Relaxed point defects in LiCd2Al5Te10 (P1)

Each is one defect in a periodic cell, named by the atoms that it adds and removes. Nearby atoms may have rearranged, and its site needn't be the most stable one. Unless it was free, the lattice is the bulk crystal's, which may come from another functional.

Te in place of one Li atom (Al20Cd8Li3Te41, charge +3), relaxed in r2SCAN+rVV10:
72
Lattice="6.0684 10.1281 -0.0001 -8.4328 5.0524 9.8353 8.4379 -5.057 9.842" pbc="T T T"
Te 3.171 6.906 1.901
Te -0.057 1.912 2.273
Al 2.529 2.067 3.033
Te 3.481 -0.204 3.915
Te 6.283 5.015 3.968
Cd 1.444 6.115 4.008
Al 4.267 11.06 4.08
Te 5.152 8.723 4.796
Al 8.715 5.055 4.949
Te 2.282 3.654 5.085
Te -1.541 2.868 5.824
Al 4.745 4.109 5.933
Te 1.21 8.074 6.006
Cd 7.713 9.125 5.953
Te 5.512 1.698 6.704
Te 0.155 11.8 6.748
Al 3.698 7.989 6.881
Te 8.618 6.646 7.042
Te -2.845 6.664 6.996
Cd 8.037 2.138 7.819
Te 4.779 5.845 7.847
Al -0.354 6.979 7.828
Al 11.081 7.115 7.78
Te 1.574 0.987 7.938
Cd -3.346 2.102 7.872
Te 11.777 4.663 8.624
Te 0.493 4.727 8.745
Al 4.054 1.131 8.829
Te 3.727 9.775 8.847
Al -1.363 11.118 8.768
Te 9.127 -0.313 8.862
Te 4.968 -1.228 9.695
Te -0.414 8.861 9.71
Li 3.035 4.96 9.769
Al 0.069 0.023 9.859
Te -3.477 4.042 9.909
Te 7.969 4.025 9.912
Al -5.323 10.131 9.862
Te -4.616 7.734 10.679
Te 6.808 7.752 10.685
Li 7.386 -0.962 10.803
Al -0.972 4.085 10.789
Li 2.053 9.04 10.833
Te 3.953 2.647 10.925
Al 10.399 4.004 10.87
Te -1.404 12.599 11.023
Te 0.137 1.871 11.71
Al -4.978 3.106 11.811
Al 6.349 3.095 11.777
Cd 9.338 8.092 11.837
Te 2.968 6.747 11.874
Cd -2.052 8.016 11.878
Te 7.242 0.817 12.805
Al 5.388 7.083 12.801
Te 1.827 10.908 12.788
Te 10.332 5.662 12.907
Te -1.114 5.609 12.95
Te 6.544 4.891 13.692
Te 3.238 -0.025 13.824
Cd -1.555 1.023 13.762
Al 1.335 6.069 13.782
Te 2.148 3.698 14.614
Al 5.693 -0.019 14.776
Te 5.281 8.689 14.901
Al 7.76 9.037 15.648
Cd 4.746 4.057 15.688
Te 1.459 7.93 15.654
Te -1.791 2.982 15.804
Al 0.676 3.068 16.668
Te 1.908 0.827 17.536
Te 4.604 6.027 17.761
Te 6.049 10.096 19.622

Te in place of one Li atom (Al20Cd8Li3Te41, charge -1), loosely relaxed in r2SCAN+rVV10:
72
Lattice="6.0684 10.1281 -0.0001 -8.4328 5.0524 9.8353 8.4379 -5.057 9.842" pbc="T T T"
Te 3.017 6.958 1.858
Te -0.14 1.694 2.041
Al 2.26 2.063 2.97
Te 3.399 -0.178 3.76
Cd 1.424 6.104 4.001
Al 4.325 11.168 3.957
Te 6.287 4.774 4.147
Te 5.116 8.796 4.829
Al 8.781 5.066 4.941
Te 2.231 3.642 5.081
Cd 1.668 -0.984 5.846
Te -1.592 2.885 5.823
Al 4.651 4.029 6.041
Te 1.239 8.063 6.005
Te 0.121 11.782 6.679
Te 5.468 1.648 6.78
Al 3.71 8.033 6.9
Te -2.767 6.695 6.985
Te 8.616 6.699 6.99
Cd -3.43 2.148 7.827
Cd 8.056 2.144 7.818
Al 11.089 6.996 7.815
Te 1.559 0.955 7.942
Te 4.745 5.86 7.873
Al -0.31 7.029 7.861
Te 9.098 -0.322 8.837
Te 0.512 4.747 8.774
Te 12.034 4.861 8.834
Al 4.017 1.081 8.893
Te 3.69 9.809 8.879
Al -1.362 11.558 8.928
Te -0.468 8.989 9.613
Te 4.977 -1.241 9.68
Te -1.192 14.181 9.656
Li 3.015 5.017 9.807
Al -5.348 10.17 9.84
Al 0.044 0.027 9.871
Te 7.956 4.053 9.895
Te -3.454 3.967 9.959
Al 10.458 4.16 10.744
Te -4.693 7.782 10.704
Te 6.823 7.769 10.702
Li 7.423 -1.078 10.843
Al -0.966 4.045 10.797
Te 3.941 2.694 10.918
Li 1.941 9.106 10.86
Te -1.685 12.072 11.599
Al 0.685 13.259 11.623
Te 0.163 1.847 11.746
Al 6.356 3.11 11.751
Cd 9.413 8.034 11.826
Cd -2.071 8.053 11.753
Te 2.968 6.829 11.877
Te 7.233 0.825 12.769
Al 5.394 7.126 12.82
Te 1.832 11.007 12.785
Te -1.108 5.657 12.9
Te 10.311 5.631 12.951
Te 3.293 -0.03 13.724
Te 6.475 4.887 13.689
Cd -1.607 1.012 13.782
Al 1.323 6.133 13.785
Te 2.142 3.786 14.622
Al 5.704 0.013 14.764
Te 5.355 8.717 14.913
Al 1.792 -1.01 15.637
Te 1.514 7.947 15.683
Te -1.845 2.989 15.799
Cd 4.726 4.111 15.802
Al 0.634 3.029 16.634
Te 2.002 0.947 17.364
Te 4.608 6.12 17.805

Te in place of one Li atom (Al20Cd8Li3Te41, charge -3), loosely relaxed in r2SCAN+rVV10:
72
Lattice="6.0684 10.1281 -0.0001 -8.4328 5.0524 9.8353 8.4379 -5.057 9.842" pbc="T T T"
Te 3.149 6.989 1.829
Te 1.106 -0.113 1.936
Te -0.444 2.742 2.262
Al 2.221 1.954 3.002
Cd 1.362 6.06 3.821
Al -1.686 1.217 3.879
Te 6.275 5.037 4.08
Te 3.922 -0.001 4.185
Te 5.19 8.959 4.818
Al 8.721 5.12 5.02
Te 2.265 3.69 5.056
Cd 1.819 -0.892 5.786
Te -1.727 2.923 5.891
Te 1.212 8.022 5.887
Al 4.678 4.153 5.986
Te 0.136 11.831 6.56
Al 3.692 8.144 6.814
Te 5.551 1.85 6.915
Te -2.831 6.642 6.915
Te 8.634 6.773 7.061
Al -0.311 6.811 7.668
Te 4.711 5.984 7.836
Al 5.041 -2.984 7.892
Cd -3.531 2.27 7.944
Te 1.585 0.955 7.973
Cd 8.14 2.117 7.968
Al -1.419 10.905 8.481
Te 0.486 4.596 8.719
Te 11.935 4.845 8.772
Al 4.031 1.139 8.947
Te 3.634 9.876 8.858
Te 9.048 -0.36 8.971
Li -2.32 14.435 9.425
Te -0.414 8.662 9.479
Te 5.121 -1.118 9.753
Li 2.968 5.115 9.755
Al -0.006 0.087 9.852
Te 7.978 4.124 9.941
Te -3.575 4.089 10.053
Te 6.806 7.851 10.716
Te -1.412 12.033 10.677
Al -1.054 4.121 10.766
Al 10.47 4.156 10.801
Te -4.685 7.846 10.751
Li 1.881 9.214 10.848
Te 3.896 2.828 10.927
Te 0.026 1.902 11.737
Cd 3.384 -2.029 11.777
Al 6.309 3.253 11.795
Cd -2.111 8.239 11.758
Te 2.922 6.907 11.88
Al -5.282 3.386 12.013
Te 7.14 0.946 12.652
Te -1.084 5.78 12.836
Al 5.347 7.239 12.816
Te 1.724 11.073 12.841
Te 10.35 5.686 12.932
Te 3.221 0.003 13.738
Te 6.444 5.032 13.708
Cd -1.716 1.161 13.845
Al 1.31 6.136 13.799
Te 2.005 3.721 14.602
Al 5.692 0.024 14.66
Te 5.287 8.833 14.892
Cd 4.624 3.97 15.601
Al 1.713 -0.927 15.684
Te 1.445 7.958 15.689
Te -1.791 3.092 15.89
Al 0.678 2.995 16.78
Te 1.732 0.769 17.641
Te 4.497 5.955 17.586
Al 3.071 5.117 19.648

Te in place of one Li atom (Al20Cd8Li3Te41, charge +2, atomic moments summing to 0.6 μB), relaxed in r2SCAN+rVV10:
72
Lattice="6.0684 10.1281 -0.0001 -8.4328 5.0524 9.8353 8.4379 -5.057 9.842" pbc="T T T"
Al 3.103 5.091 0.047
Te 3.161 6.938 1.903
Te -0.06 1.758 2.141
Al 2.423 2.051 3.015
Te 3.496 -0.171 3.926
Te 6.272 5.013 3.992
Cd 1.45 6.119 4.013
Al 4.329 11.101 4.022
Te 5.138 8.745 4.808
Al 8.714 5.06 4.951
Te 2.271 3.652 5.081
Te -1.549 2.874 5.822
Al 4.728 4.103 5.94
Cd 7.702 9.145 5.922
Te 1.212 8.084 6.013
Te 5.516 1.708 6.728
Te 0.134 11.827 6.797
Al 3.7 8.006 6.89
Te -2.831 6.671 6.992
Te 8.597 6.684 7.017
Cd 8.054 2.156 7.83
Al -0.343 6.972 7.828
Al 11.053 7.133 7.784
Te 1.579 0.983 7.947
Cd -3.35 2.115 7.865
Te 4.765 5.85 7.85
Te 11.628 4.694 8.604
Al 4.055 1.134 8.845
Te 0.497 4.718 8.752
Te 9.121 -0.299 8.876
Te 3.723 9.788 8.865
Al -1.341 11.131 8.858
Te 4.988 -1.213 9.698
Te -0.411 8.83 9.718
Li 3.032 4.965 9.772
Al 0.071 0.028 9.867
Te -3.487 4.043 9.917
Te 7.95 4.033 9.931
Te -4.64 7.748 10.7
Te 6.813 7.76 10.695
Li 7.423 -1.054 10.836
Al -0.984 4.082 10.785
Li 2.043 9.05 10.848
Te 3.944 2.657 10.936
Al 10.39 4.05 10.884
Te -1.367 12.574 11.106
Te 0.133 1.874 11.721
Al -4.973 3.112 11.844
Al 6.345 3.086 11.788
Cd 9.367 8.067 11.823
Te 2.983 6.758 11.871
Cd -2.078 8.03 11.883
Te 7.252 0.804 12.792
Al 5.399 7.09 12.817
Te 1.855 10.913 12.812
Te -1.121 5.612 12.935
Te 10.34 5.67 12.948
Te 6.541 4.887 13.704
Te 3.266 -0.034 13.783
Cd -1.542 1.017 13.791
Al 1.323 6.074 13.759
Te 2.155 3.723 14.621
Al 5.705 -0.014 14.769
Te 5.313 8.693 14.925
Te 1.448 7.917 15.626
Al 7.806 9.08 15.647
Cd 4.748 4.083 15.723
Te -1.79 2.989 15.815
Al 0.68 3.089 16.675
Te 1.963 0.88 17.501
Te 4.627 6.039 17.803
Te 6.062 9.738 19.219

Te in place of one Li atom (Al20Cd8Li3Te41, charge -2, atomic moments summing to 0.5 μB), relaxed in r2SCAN+rVV10:
72
Lattice="6.0684 10.1281 -0.0001 -8.4328 5.0524 9.8353 8.4379 -5.057 9.842" pbc="T T T"
Te 0.897 0.017 1.769
Te 3.149 6.984 1.851
Te -0.366 2.717 2.269
Al 2.284 1.957 2.993
Al -1.694 1.222 3.924
Cd 1.393 6.08 3.881
Te 3.77 -0.066 4.118
Te 6.283 5.049 4.075
Te 5.158 8.949 4.805
Al 8.739 5.127 5.001
Te 2.292 3.685 5.058
Cd 1.734 -0.923 5.852
Te -1.703 2.948 5.912
Te 1.202 8.047 5.923
Al 4.7 4.153 5.985
Te 0.147 11.843 6.577
Al 3.687 8.139 6.832
Te 5.541 1.816 6.858
Te -2.848 6.686 6.965
Te 8.624 6.758 7.064
Al -0.33 6.864 7.716
Te 4.718 5.979 7.839
Al 5.033 -2.987 7.876
Cd 8.129 2.11 7.927
Cd -3.51 2.252 7.948
Te 1.576 0.984 7.968
Al -1.348 10.963 8.547
Te 11.9 4.835 8.749
Te 0.461 4.639 8.752
Al 4.04 1.122 8.915
Te 3.649 9.875 8.864
Te 9.056 -0.357 8.956
Te -0.4 8.713 9.554
Te 5.13 -1.128 9.74
Al 11.497 0.064 9.835
Li 2.975 5.086 9.752
Al 0.008 0.089 9.86
Te 7.979 4.09 9.938
Te -3.607 4.11 10.029
Te -4.664 7.83 10.734
Te 6.814 7.84 10.697
Al -1.083 4.123 10.788
Al 10.472 4.146 10.802
Te -1.41 12.137 10.776
Te 3.908 2.787 10.91
Li 1.936 9.204 10.885
Te 0.031 1.913 11.738
Cd 3.378 -2.012 11.762
Al 6.319 3.189 11.771
Cd -2.105 8.191 11.816
Al -5.366 3.374 11.916
Te 2.93 6.874 11.87
Te 7.167 0.892 12.704
Al 5.363 7.19 12.796
Te 1.745 11.093 12.833
Te -1.11 5.745 12.886
Te 10.367 5.71 12.92
Te 3.235 0.01 13.736
Te 6.474 4.979 13.685
Cd -1.693 1.117 13.839
Al 1.311 6.132 13.795
Te 2.044 3.736 14.614
Al 5.678 0.055 14.719
Te 5.291 8.783 14.879
Cd 4.653 4.035 15.64
Al 1.71 -0.922 15.657
Te 1.456 7.962 15.674
Te -1.799 3.069 15.866
Al 0.675 3.005 16.756
Te 1.743 0.781 17.602
Te 4.558 5.996 17.669
Li 6.083 9.354 19.073

Te in place of one Al atom (Al19Cd8Li4Te41, charge +3), loosely relaxed in r2SCAN+rVV10:
72
Lattice="6.0684 10.1281 -0.0001 -8.4328 5.0524 9.8353 8.4379 -5.057 9.842" pbc="T T T"
Te 3.083 6.959 1.847
Te 0.043 1.692 2.004
Al 2.476 2.033 3.08
Te 3.505 -0.225 3.912
Cd 1.47 6.077 3.951
Te 4.268 11.112 4.007
Te 6.28 5.081 4.079
Te 5.202 8.461 4.679
Al 8.781 5.062 4.958
Te 2.338 3.671 5.095
Al -2.659 5.188 5.138
Cd 7.781 9.07 5.929
Al 4.782 4.062 6.003
Te 1.228 8.03 5.99
Te -1.211 3.25 6.388
Te 5.523 1.644 6.709
Te 0.147 11.796 6.752
Al 3.698 7.937 6.886
Te 8.682 6.644 7.042
Te -2.947 6.901 7.072
Cd 8.104 2.03 7.741
Al 11.167 7.007 7.821
Al -0.468 7.156 7.785
Te 1.62 0.968 7.902
Cd -3.431 2.181 7.923
Te 4.768 5.826 7.908
Te 0.172 4.677 8.545
Te 9.129 -0.377 8.843
Te 3.754 9.817 8.75
Al 4.091 1.066 8.85
Te 11.936 4.782 8.892
Al -1.32 11.216 8.871
Te 5.019 -1.264 9.704
Li 3.007 4.798 9.7
Te -0.372 8.888 9.747
Li -2.356 14.986 9.727
Al 0.078 0.065 9.807
Te 7.865 3.957 9.789
Al -5.343 10.169 9.826
Te -3.646 4.086 9.949
Te 6.873 7.815 10.607
Al 10.291 4.028 10.74
Te -4.679 7.774 10.712
Al -1.19 4.03 10.806
Li 2.134 9.049 10.812
Li 7.431 -1.019 10.877
Te 3.909 2.566 10.96
Te -1.486 12.729 10.965
Te 0.079 1.908 11.673
Al 6.35 3.01 11.69
Te 3.009 6.693 11.786
Cd 9.387 8.102 11.834
Al 0.908 13.18 11.819
Cd -2.125 8.145 11.872
Al 5.44 7.155 12.691
Te -1.088 5.69 12.849
Te 1.855 10.908 12.779
Te 7.236 0.795 12.877
Te 9.896 5.498 13.006
Te 6.652 4.916 13.54
Al 1.371 6.066 13.734
Cd -1.567 1.032 13.813
Te 3.393 -0.161 13.936
Te 2.185 3.708 14.578
Te 5.349 8.675 14.829
Te 1.506 7.906 15.61
Cd 4.735 4.261 15.681
Al 1.713 -1.008 15.778
Te -1.765 2.99 15.818
Al 0.735 2.933 16.663
Te 1.731 0.762 17.672
Te 4.644 6.118 17.789

Te in place of one Al atom (Al19Cd8Li4Te41, charge +2, atomic moments summing to 0.6 μB), relaxed in r2SCAN+rVV10:
72
Lattice="6.0684 10.1281 -0.0001 -8.4328 5.0524 9.8353 8.4379 -5.057 9.842" pbc="T T T"
Te 0.113 1.761 1.912
Te 3.105 6.945 1.859
Al 2.504 2.05 3.029
Te 3.497 -0.218 3.889
Cd 1.454 6.088 3.956
Te 4.314 11.144 3.965
Te 6.275 5.065 4.068
Te 5.228 8.454 4.724
Al 8.761 5.067 4.967
Te 2.323 3.658 5.072
Al -2.697 5.129 5.061
Cd 7.791 9.084 5.934
Al 4.76 4.062 5.991
Te 1.242 8.029 6.001
Te -1.304 3.133 6.186
Te 5.512 1.647 6.714
Te 0.138 11.807 6.731
Al 3.713 7.931 6.894
Te 8.669 6.649 7.055
Te -2.887 6.799 7.057
Cd 8.077 2.068 7.778
Al 11.154 7.006 7.834
Al -0.407 7.072 7.816
Te 1.595 0.962 7.918
Cd -3.414 2.165 7.872
Te 4.764 5.805 7.911
Te 0.314 4.691 8.644
Te 9.135 -0.352 8.846
Te 3.742 9.804 8.771
Al 4.07 1.082 8.852
Te 11.957 4.771 8.852
Al -1.324 11.215 8.85
Te 4.993 -1.254 9.71
Li 2.951 4.874 9.734
Te -0.372 8.893 9.717
Al 0.061 0.05 9.837
Te 7.89 3.985 9.836
Al -5.327 10.158 9.832
Te -3.572 4.049 9.94
Te 6.828 7.791 10.649
Al 10.344 4.031 10.738
Te -4.617 7.766 10.679
Al -1.097 4.06 10.8
Li 2.104 9.059 10.825
Li 7.418 -0.985 10.851
Te 3.912 2.612 10.937
Te -1.467 12.736 10.945
Te 0.092 1.889 11.704
Al 6.332 3.06 11.726
Te 2.977 6.721 11.829
Cd 9.355 8.102 11.839
Al 0.933 13.186 11.791
Cd -2.072 8.129 11.865
Te 7.225 0.817 12.845
Al 5.4 7.134 12.754
Te 1.842 10.913 12.792
Te 9.971 5.523 12.95
Te -1.111 5.676 12.893
Te 6.555 4.901 13.62
Cd -1.578 1.037 13.822
Al 1.341 6.073 13.767
Te 3.327 -0.104 13.889
Te 2.146 3.713 14.603
Te 5.324 8.69 14.87
Te 1.486 7.92 15.637
Cd 4.714 4.162 15.708
Al 1.704 -0.993 15.767
Te -1.782 2.998 15.836
Al 0.715 2.94 16.682
Te 1.74 0.772 17.669
Te 4.639 6.083 17.778
Li 6.095 9.945 19.565

Li in place of one Te atom (Al20Cd8Li5Te39, charge +1), relaxed in r2SCAN+rVV10:
72
Lattice="6.0684 10.1281 -0.0001 -8.4328 5.0524 9.8353 8.4379 -5.057 9.842" pbc="T T T"
Al 2.929 4.582 0.559
Te -0.11 1.837 1.943
Te 3.089 6.849 1.967
Al 2.401 2.525 2.519
Te 3.454 0.187 3.56
Al -1.658 1.029 3.895
Te 6.22 5.057 3.979
Cd 1.416 6.172 4.096
Te 5.235 8.817 4.771
Te 2.263 3.64 4.948
Al 8.691 5.138 4.957
Cd 1.807 -0.797 5.719
Te -1.569 2.85 5.805
Al 4.683 4.067 5.914
Te 1.271 8.151 6.061
Te 5.513 1.697 6.746
Al 3.796 8.037 6.842
Te -0.007 11.789 6.838
Te -2.675 6.745 6.9
Te 8.619 6.832 6.947
Cd 2.634 12.155 7.739
Te 4.78 5.842 7.803
Te 1.582 1.007 7.922
Cd 8.061 2.172 7.891
Al -0.226 6.984 7.868
Al 11.086 6.986 7.864
Te 11.891 4.681 8.743
Te 0.583 4.718 8.772
Te 9.102 -0.311 8.94
Al 4.04 1.126 8.86
Te 3.75 9.783 8.85
Li -4.372 6.303 8.979
Al -1.447 11.188 8.986
Te 4.893 -1.239 9.705
Te -0.367 8.863 9.736
Li 3.109 5.018 9.816
Al 0.099 0.025 9.851
Te -3.396 3.905 9.903
Li 14.354 4.987 9.851
Te 7.953 4.057 9.97
Te 6.803 7.761 10.73
Li 7.294 -0.972 10.823
Al -0.891 4.049 10.794
Al 10.45 4.01 10.807
Li 2.096 9.135 10.898
Te 3.931 2.665 10.952
Te -1.479 12.827 10.982
Te 0.138 1.827 11.758
Al 6.325 3.122 11.814
Al -5.137 3.202 11.767
Te 2.954 6.798 11.931
Cd 9.361 8.03 11.901
Cd -1.535 8.06 12.115
Te 7.226 0.845 12.824
Te 1.809 11.045 12.816
Te 10.391 5.617 12.926
Al 5.384 7.144 12.864
Te -1.094 5.507 13.002
Te 6.495 4.924 13.742
Te 3.211 -0.07 13.893
Cd -1.592 1.033 13.856
Al 1.354 6.056 13.86
Te 2.146 3.703 14.717
Al 5.684 -0.056 14.755
Te 5.274 8.695 14.992
Te 1.411 7.979 15.656
Al 1.679 -1.005 15.818
Cd 4.706 4.205 15.812
Te -1.822 2.985 15.884
Al 0.648 3.032 16.779
Te 1.589 0.788 17.749
Te 4.477 5.672 18.208

Li in place of one Te atom (Al20Cd8Li5Te39, charge +3), relaxed in r2SCAN+rVV10:
72
Lattice="6.0684 10.1281 -0.0001 -8.4328 5.0524 9.8353 8.4379 -5.057 9.842" pbc="T T T"
Al 3.097 5.145 0.124
Te 3.229 6.987 1.962
Al 3.096 2.182 3.258
Te 3.495 -0.236 3.978
Te 6.257 5.091 4.041
Cd 1.498 6.185 4.03
Al 3.877 10.99 4.51
Te 5.157 8.789 4.842
Al -2.708 5.096 5.008
Al 8.707 5.178 4.973
Te 2.313 3.705 5.154
Te -1.496 2.9 5.885
Al 4.805 4.162 6.045
Cd 1.651 -0.924 6.066
Te 1.267 8.115 6.053
Te 5.508 1.739 6.795
Te 0.151 11.868 6.798
Al 3.731 8.008 6.965
Te -2.773 6.695 7.078
Te 8.633 6.716 7.091
Al 5.033 -2.986 7.848
Al -0.302 7.051 7.883
Te 1.565 1.069 8.017
Cd 8.023 2.119 7.96
Cd -3.378 2.159 7.958
Te 4.83 5.895 7.953
Te 0.555 4.796 8.784
Al 4.042 1.209 8.92
Te 3.741 9.827 8.902
Al -1.257 11.279 8.946
Te 9.141 -0.325 8.952
Te 12.056 5.029 9.056
Li -2.205 14.947 9.618
Te 4.951 -1.145 9.731
Te -0.342 8.937 9.747
Al 0.07 0.077 9.933
Li 3.063 5.016 9.854
Te -3.446 4.108 9.958
Te 7.998 4.065 9.976
Te -4.593 7.767 10.714
Te 6.841 7.801 10.722
Al -0.94 4.131 10.804
Li 7.365 -0.999 10.858
Al 10.448 4.07 10.887
Li 2.091 9.097 10.914
Te 3.976 2.713 11.021
Te -1.406 12.826 11.032
Te 0.164 1.933 11.768
Al -5.026 3.117 11.782
Al 6.395 3.104 11.833
Cd 3.273 -1.875 11.892
Te 2.999 6.804 11.941
Cd -1.957 8.126 11.904
Al 5.431 7.091 12.832
Te 1.871 10.971 12.849
Te 7.299 0.802 12.86
Te 10.226 5.753 12.93
Te -1.101 5.669 12.957
Cd -1.558 1.173 13.834
Te 6.554 4.897 13.764
Al 1.343 6.081 13.808
Te 3.299 0.052 13.902
Te 2.127 3.746 14.681
Te 5.453 8.824 14.834
Cd 4.729 4.004 15.703
Te 1.304 7.957 15.67
Al 1.806 -0.913 15.834
Te -1.776 3.074 15.893
Al 0.71 2.999 16.752
Li 3.728 8.259 16.874
Te 1.825 0.87 17.718
Te 4.708 5.907 17.868

Li in place of one Te atom (Al20Cd8Li5Te39, charge -1), relaxed in r2SCAN+rVV10:
72
Lattice="6.0684 10.1281 -0.0001 -8.4328 5.0524 9.8353 8.4379 -5.057 9.842" pbc="T T T"
Li 6.032 10.088 0.107
Te 3.13 6.929 1.855
Te 0.252 1.733 2.17
Al 2.807 1.968 3.115
Al -1.566 1.044 3.937
Te 6.161 4.891 3.913
Cd 1.545 6.044 4.02
Te 3.534 -0.401 4.062
Te 5.149 8.778 4.828
Al 8.612 4.964 4.865
Te 2.297 3.603 5.205
Te -1.532 2.898 5.836
Al 4.742 4.154 5.983
Te 1.23 8.057 6.037
Cd 7.698 9.01 5.993
Te 5.55 1.751 6.807
Te 0.19 11.815 6.758
Te -2.756 6.775 6.916
Al 3.715 8.059 6.909
Te 8.636 6.545 7.002
Al 11.111 6.986 7.809
Cd 8.149 2.066 7.895
Cd -3.349 2.181 7.871
Te 4.78 5.917 7.903
Al -0.315 7.077 7.943
Te 1.593 0.931 7.977
Te 0.482 4.756 8.779
Te 11.996 4.78 8.819
Al -1.332 11.17 8.834
Te 9.319 -0.339 8.923
Al 4.082 1.097 8.883
Te 3.672 9.824 8.917
Li -4.457 6.57 9.167
Te 5.031 -1.252 9.69
Li 3.033 4.983 9.799
Al -4.954 10.047 9.799
Al 0.043 0.066 9.907
Te 7.998 4.023 9.942
Te -0.796 8.794 9.863
Te -3.474 4.024 10.036
Te 6.864 7.81 10.714
Al 10.488 4.094 10.831
Li 1.799 8.946 10.786
Li 7.559 -1.143 10.856
Al -0.941 4.227 10.897
Te -1.436 12.771 10.899
Te 3.969 2.655 10.956
Cd -3.803 8.369 11.56
Te 0.087 1.925 11.744
Al 6.39 3.085 11.782
Te 2.988 6.767 11.913
Cd 9.43 8.103 11.871
Al 0.927 13.164 11.865
Te 7.287 0.799 12.801
Te -1.144 5.899 12.846
Al 5.42 7.124 12.806
Te 1.81 10.834 12.761
Te 10.463 5.711 12.939
Te 6.567 4.911 13.682
Cd -1.629 1.092 13.811
Al 1.255 6.063 13.778
Te 3.261 -0.021 13.872
Te 2.127 3.718 14.649
Al 5.721 -0.012 14.763
Te 5.369 8.768 14.867
Te 1.455 7.917 15.64
Cd 4.709 4.213 15.71
Al 1.749 -0.999 15.794
Te -1.795 3.033 15.856
Al 0.691 3.039 16.74
Te 4.678 6.253 17.646
Te 1.612 0.787 17.724

Li in place of one Te atom (Al20Cd8Li5Te39, charge -3), relaxed in r2SCAN+rVV10:
72
Lattice="6.0684 10.1281 -0.0001 -8.4328 5.0524 9.8353 8.4379 -5.057 9.842" pbc="T T T"
Li 6.001 10.106 0.087
Te 3.148 6.819 1.806
Te -0.045 1.735 2.13
Al 2.803 2.14 2.299
Te 3.437 -0.178 3.891
Al 4.312 11.157 3.892
Te 6.332 4.971 3.972
Cd 1.556 6.077 3.97
Te 2.401 3.54 4.732
Te 5.11 8.804 4.821
Al 8.705 5.028 4.982
Al -2.728 5.071 4.977
Te -1.572 2.879 5.815
Al 4.692 4.149 5.832
Cd 7.748 9.078 5.846
Te 1.216 8.039 6.003
Te 5.46 1.761 6.735
Te 0.166 11.862 6.753
Al 3.7 8.054 6.882
Te -2.793 6.746 7.025
Te 8.654 6.655 7.063
Cd 8.036 2.039 7.828
Te 4.704 5.86 7.821
Te 1.574 0.961 7.927
Cd -3.368 2.223 7.881
Al 11.123 7.015 7.868
Al -0.31 7.069 7.912
Al 4.045 1.124 8.846
Te 0.491 4.758 8.782
Te 11.965 4.755 8.797
Al -1.34 11.191 8.835
Te 9.204 -0.268 8.888
Te 3.694 9.837 8.885
Te 4.998 -1.2 9.723
Li -4.571 6.802 9.655
Li 3.028 5.004 9.793
Te -0.462 8.884 9.772
Al 0.056 0.082 9.868
Te 7.973 3.995 9.918
Te -3.471 4.058 10.03
Al -5.036 9.522 10.074
Te 6.839 7.82 10.721
Li 7.505 -1.086 10.833
Al 10.477 3.974 10.802
Te 3.948 2.675 10.931
Al -0.952 4.208 10.885
Li 1.983 9.029 10.856
Te -1.405 12.796 10.886
Cd -2.935 8.057 11.614
Te 0.087 1.911 11.743
Al 6.37 3.089 11.777
Al -5.126 3.095 11.885
Te 3.004 6.772 11.92
Cd 9.427 8.049 11.883
Te 7.249 0.827 12.833
Al 5.424 7.133 12.838
Te 1.827 10.891 12.811
Te 10.282 5.586 12.927
Te -1.074 5.819 12.91
Te 6.493 4.89 13.708
Cd -1.614 1.069 13.838
Al 1.322 6.068 13.829
Te 3.261 -0.036 13.867
Te 2.14 3.713 14.694
Te 5.35 8.743 14.922
Te 1.489 7.924 15.693
Al 1.735 -0.942 15.821
Cd 4.704 4.205 15.821
Te -1.831 3.027 15.852
Al 0.642 3.077 16.78
Te 1.641 0.84 17.74
Te 4.632 6.088 17.854

Li in place of one Te atom (Al20Cd8Li5Te39, charge +2, atomic moments summing to 0.4 μB), relaxed in r2SCAN+rVV10:
72
Lattice="6.0684 10.1281 -0.0001 -8.4328 5.0524 9.8353 8.4379 -5.057 9.842" pbc="T T T"
Al 3.101 5.105 0.116
Te 3.209 6.975 1.944
Al 3.715 2.289 3.443
Te 3.503 -0.292 3.986
Te 6.264 5.164 4.069
Cd 1.519 6.164 4.055
Al 3.839 10.974 4.534
Te 5.134 8.782 4.852
Al -2.701 5.098 5
Al 8.71 5.187 4.978
Te 2.289 3.7 5.145
Te -1.494 2.897 5.874
Cd 1.667 -0.94 6.014
Al 4.731 4.204 6.022
Te 1.263 8.112 6.076
Te 5.483 1.771 6.762
Te 0.157 11.859 6.794
Al 3.729 8.01 6.987
Te -2.778 6.683 7.077
Te 8.648 6.708 7.107
Al 5.046 -2.985 7.849
Cd 7.988 2.115 7.936
Al -0.318 7.06 7.908
Te 1.56 1.041 8.001
Cd -3.373 2.187 7.962
Te 4.847 5.911 7.97
Te 0.536 4.787 8.774
Te 9.133 -0.302 8.918
Al 4.039 1.208 8.891
Te 3.728 9.843 8.914
Al -1.265 11.259 8.939
Te 12.078 5.041 9.07
Te 4.977 -1.133 9.724
Li -2.17 15.009 9.689
Li 3.05 5.016 9.825
Te -0.421 8.91 9.801
Al 0.069 0.076 9.929
Te -3.457 4.104 9.982
Te 7.994 4.058 9.964
Te -4.726 7.737 10.661
Te 6.853 7.804 10.729
Al -0.945 4.137 10.807
Li 7.406 -1 10.858
Al 10.449 4.06 10.875
Li 2.047 9.067 10.884
Te 3.973 2.714 10.993
Te -1.405 12.82 11.008
Te 0.158 1.932 11.763
Al -5.04 3.109 11.82
Al 6.389 3.098 11.823
Cd 3.295 -1.875 11.878
Te 3.001 6.796 11.927
Cd -2.143 8.121 11.964
Al 5.429 7.086 12.824
Te 1.86 10.927 12.824
Te 7.308 0.81 12.857
Te -1.08 5.677 12.946
Te 10.206 5.743 12.916
Cd -1.588 1.176 13.815
Te 6.531 4.885 13.76
Al 1.35 6.082 13.802
Te 3.301 0.043 13.898
Te 2.134 3.744 14.675
Te 5.446 8.826 14.816
Cd 4.72 4.006 15.731
Te 1.302 7.957 15.669
Al 1.797 -0.926 15.825
Te -1.771 3.071 15.884
Al 0.709 2.999 16.746
Li 3.73 8.281 16.873
Te 1.819 0.859 17.701
Te 4.698 5.93 17.859
